Relaxed structures: Pnma CaZrO3(100) on Pm-3m BaSnO3(110)

1 cell of CaZrO3(100) on 2 of BaSnO3(110), with [001] along [1-10]; the film is strained by +4.7% and +3.1% in the plane and −2.6% along its normal. The learned potential PET-MAD placed the film on the substrate, for up to three pairs of terminations. DFT then relaxed up to 6 Å on each side of the interface, with the rest of the substrate held and the rest of the film rigid, and the same atoms of each slab alone.

The interface (14 Ba, 14 Ca, 84 O, 14 Sn and 14 Zr atoms), relaxed in r2SCAN+rVV10:
140
Lattice="0 5.8312 0 -8.2465 0 0 0 0 53.76" pbc="T T F"
O -6.184 4.471 7.279
O -2.061 4.471 7.279
Ba -8.245 5.684 8.287
Ba -4.122 5.684 8.287
O -8.245 2.621 8.431
O -4.122 2.621 8.431
Sn -6.183 2.974 8.528
Sn -2.06 2.974 8.528
O -6.185 1.304 9.727
O -2.061 1.304 9.727
O -6.188 4.23 10.099
O -2.065 4.23 10.099
O -4.124 0.017 11.358
O -0.001 0.017 11.358
Ba -4.126 2.889 11.409
Ba -0.003 2.889 11.409
Sn -6.185 5.826 11.362
Sn -2.062 5.826 11.362
O -6.185 1.458 12.831
O -2.062 1.458 12.831
O -6.185 4.373 12.831
O -2.062 4.373 12.831
Ba -4.123 0 14.289
Ba 0 0 14.289
Sn -6.185 2.916 14.289
O -4.123 2.916 14.289
Sn -2.062 2.916 14.289
O 0 2.916 14.289
O -6.185 1.458 15.747
O -2.062 1.458 15.747
O -6.185 4.373 15.747
O -2.062 4.373 15.747
Sn -6.185 0 17.205
O -4.123 0 17.205
Sn -2.062 0 17.205
O 0 0 17.205
Ba -4.123 2.916 17.205
Ba 0 2.916 17.205
O -6.185 1.458 18.662
O -2.062 1.458 18.662
O -6.185 4.373 18.662
O -2.062 4.373 18.662
Ba -4.123 0 20.12
Ba 0 0 20.12
Sn -6.185 2.916 20.12
O -4.123 2.916 20.12
Sn -2.062 2.916 20.12
O 0 2.916 20.12
O -6.185 1.458 21.578
O -2.062 1.458 21.578
O -6.185 4.373 21.578
O -2.062 4.373 21.578
O 0.001 0.057 23.023
Ba -4.124 2.921 23.042
Ba 0 2.913 23.026
Sn -6.182 5.829 23.035
O -4.123 5.804 23.041
Sn -2.064 5.829 23.035
O -6.263 4.322 24.427
O -1.983 4.322 24.427
O -6.129 1.428 24.542
O -2.117 1.429 24.541
Ba 0 0.004 25.869
Ba -4.123 0.014 25.956
Sn -6.173 2.93 25.972
Sn -2.073 2.93 25.971
O -4.123 3.099 25.977
O 0 2.721 26.09
O -6.379 4.511 27.231
O -1.867 4.509 27.231
O -5.94 1.638 27.577
O -2.304 1.637 27.574
Ca -0.001 2.889 28.594
Ca -4.118 2.931 28.804
O -4.123 5.301 28.824
Zr -6.177 5.78 28.865
Zr -2.068 5.78 28.865
O 0 0.484 28.964
O -6.669 4.054 29.937
O -1.581 4.053 29.935
O -5.802 1.137 30.511
O -2.449 1.143 30.504
O -4.124 3.445 31.354
Ca -8.243 5.774 31.422
Zr -6.178 2.897 31.606
Zr -2.068 2.897 31.608
Ca -4.121 0.001 31.771
O -0.001 2.325 31.821
O -6.611 4.647 32.715
O -1.637 4.651 32.711
O -5.754 1.736 33.3
O -2.498 1.733 33.296
Ca -8.239 2.935 34.189
O -4.122 5.24 34.2
Zr -6.186 5.814 34.408
Zr -2.062 5.813 34.406
O -0.002 0.555 34.615
Ca -4.127 2.862 34.624
O -6.617 4.061 35.516
O -1.627 4.06 35.516
O -5.75 1.145 36.104
O -2.495 1.146 36.103
O -4.125 3.47 37.009
Ca -0.006 5.775 36.997
Zr -6.185 2.896 37.215
Zr -2.061 2.896 37.213
Ca -4.117 0.02 37.431
O -8.243 2.323 37.419
O -6.625 4.648 38.324
O -1.629 4.649 38.322
O -5.754 1.736 38.915
O -2.498 1.733 38.91
Ca -8.239 2.935 39.803
O -4.122 5.24 39.814
Zr -6.186 5.814 40.022
Zr -2.062 5.813 40.02
O -0.002 0.555 40.229
Ca -4.127 2.862 40.239
O -6.617 4.061 41.13
O -1.627 4.06 41.13
O -5.763 1.152 41.722
O -2.487 1.153 41.721
Ca -0.002 5.784 42.529
O -4.124 3.424 42.656
Zr -6.195 2.848 42.872
Zr -2.051 2.849 42.868
O 0 2.355 43.049
Ca -4.125 5.769 42.955
O -6.551 4.794 43.76
O -1.699 4.794 43.76
O -5.833 1.888 44.645
O -2.414 1.888 44.643
O -4.124 5.482 45.321
Zr -6.279 5.685 45.495
Zr -1.972 5.686 45.493
Ca -0.004 2.845 45.65
Ca -4.123 3.181 45.745
O 0 0.552 45.784
O -6.332 4.032 46.479
O -1.917 4.032 46.478

The strained slab of Pnma CaZrO3(100) alone (14 Ca, 42 O and 14 Zr atoms), relaxed in r2SCAN+rVV10:
70
Lattice="0 5.8312 0 -8.2465 0 0 0 0 32" pbc="T T F"
O -6.038 1.743 6.736
O -2.2 1.739 6.727
O -4.122 5.226 7.426
Ca 0.001 2.594 7.477
Ca -4.114 2.931 7.588
Zr -6.091 0.093 7.722
Zr -2.152 0.092 7.72
O -8.245 0.291 7.889
O -6.534 3.899 8.576
O -1.718 3.895 8.57
O -5.811 0.997 9.449
O -2.44 1.004 9.44
O -4.123 3.431 10.18
Ca -8.24 0.005 10.253
Zr -6.171 2.935 10.349
Zr -2.071 2.934 10.351
O 0 2.355 10.543
Ca -4.119 0.004 10.695
O -6.612 4.629 11.493
O -1.635 4.635 11.486
O -5.752 1.725 12.089
O -2.497 1.722 12.084
Ca -8.237 2.924 12.977
O -4.12 5.229 12.988
Zr -6.184 5.803 13.196
Zr -2.06 5.802 13.194
O -0.001 0.545 13.403
Ca -4.125 2.851 13.413
O -1.625 4.05 14.305
O -6.615 4.051 14.304
O -5.748 1.134 14.893
O -2.494 1.135 14.892
O -4.123 3.459 15.797
Ca -0.004 5.764 15.785
Zr -6.183 2.886 16.003
Zr -2.059 2.886 16.001
Ca -4.115 0.009 16.219
O -8.242 2.313 16.207
O -6.623 4.638 17.112
O -1.628 4.638 17.11
O -5.752 1.725 17.703
O -2.497 1.722 17.698
Ca -8.237 2.924 18.592
O -4.12 5.229 18.602
Zr -6.184 5.803 18.81
Zr -2.06 5.802 18.808
O -0.001 0.545 19.017
Ca -4.125 2.851 19.027
O -1.625 4.05 19.919
O -6.615 4.051 19.918
O -5.761 1.142 20.511
O -2.485 1.142 20.51
Ca -0.001 5.774 21.318
O -4.122 3.413 21.444
Zr -6.193 2.837 21.66
Zr -2.049 2.838 21.656
Ca -4.123 5.759 21.744
O -8.244 2.345 21.837
O -6.549 4.783 22.548
O -1.697 4.783 22.548
O -5.831 1.877 23.433
O -2.412 1.877 23.431
O -4.122 5.471 24.109
Zr -6.277 5.675 24.283
Zr -1.97 5.675 24.282
Ca -0.002 2.834 24.438
Ca -4.122 3.171 24.533
O -8.245 0.542 24.573
O -6.33 4.021 25.267
O -1.915 4.021 25.266
